Relaxed crystal structures

ThNCl (P4/nmm), relaxed in HSE06:
{"group": "P4/nmm", "origin": 2, "cell": {"a": 4.078, "c": 6.986}, "sites": [["Th", "2c", 0.25, 0.25, 0.1635], ["N", "2a", 0.75, 0.25, 0], ["Cl", "2c", 0.25, 0.25, 0.622]]}

Th2O2NF (R3m), relaxed in HSE06:
{"group": "R3m", "cell": {"a": 3.97, "c": 19.654}, "sites": [["Th", "3a", 0, 0, 0.244], ["Th", "3a", 0, 0, 0.7553], ["N", "3a", 0, 0, 0.8768], ["O", "3a", 0, 0, 0.1234], ["O", "3a", 0, 0, 0.3728], ["F", "3a", 0, 0, 0.6282]]}

ThNI (P4/nmm), relaxed in HSE06:
{"group": "P4/nmm", "origin": 2, "cell": {"a": 4.101, "c": 9.731}, "sites": [["Th", "2c", 0.25, 0.25, 0.1158], ["N", "2a", 0.75, 0.25, 0], ["I", "2c", 0.25, 0.25, 0.6785]]}

ThNCl (R-3m), relaxed in HSE06:
{"group": "R-3m", "cell": {"a": 4.015, "c": 30.923}, "sites": [["Th", "6c", 0, 0, 0.2136], ["N", "6c", 0, 0, 0.1378], ["Cl", "6c", 0, 0, 0.3933]]}

Th2N2ClF (R3m), relaxed in HSE06:
{"group": "R3m", "cell": {"a": 3.998, "c": 24.668}, "sites": [["Th", "3a", 0, 0, 0.2261], ["Th", "3a", 0, 0, 0.7754], ["N", "3a", 0, 0, 0.1295], ["N", "3a", 0, 0, 0.8677], ["Cl", "3a", 0, 0, 0.3625], ["F", "3a", 0, 0, 0.6006]]}

Th2COF2 (P-4m2), relaxed in HSE06:
{"group": "P-4m2", "cell": {"a": 4.073, "c": 5.87}, "sites": [["Th", "2g", 0, 0.5, 0.2038], ["C", "1a", 0, 0, 0], ["O", "1b", 0.5, 0.5, 0], ["F", "1c", 0.5, 0.5, 0.5], ["F", "1d", 0, 0, 0.5]]}

Th2O2NF (P-4m2), relaxed in HSE06:
{"group": "P-4m2", "cell": {"a": 3.983, "c": 5.665}, "sites": [["Th", "2g", 0, 0.5, 0.2262], ["N", "1a", 0, 0, 0], ["O", "1b", 0.5, 0.5, 0], ["O", "1c", 0.5, 0.5, 0.5], ["F", "1d", 0, 0, 0.5]]}

Th2COF2 (R3m), relaxed in HSE06:
{"group": "R3m", "cell": {"a": 4.037, "c": 20.423}, "sites": [["Th", "3a", 0, 0, 0.2381], ["Th", "3a", 0, 0, 0.7604], ["C", "3a", 0, 0, 0.8733], ["O", "3a", 0, 0, 0.1142], ["F", "3a", 0, 0, 0.3753], ["F", "3a", 0, 0, 0.6377]]}
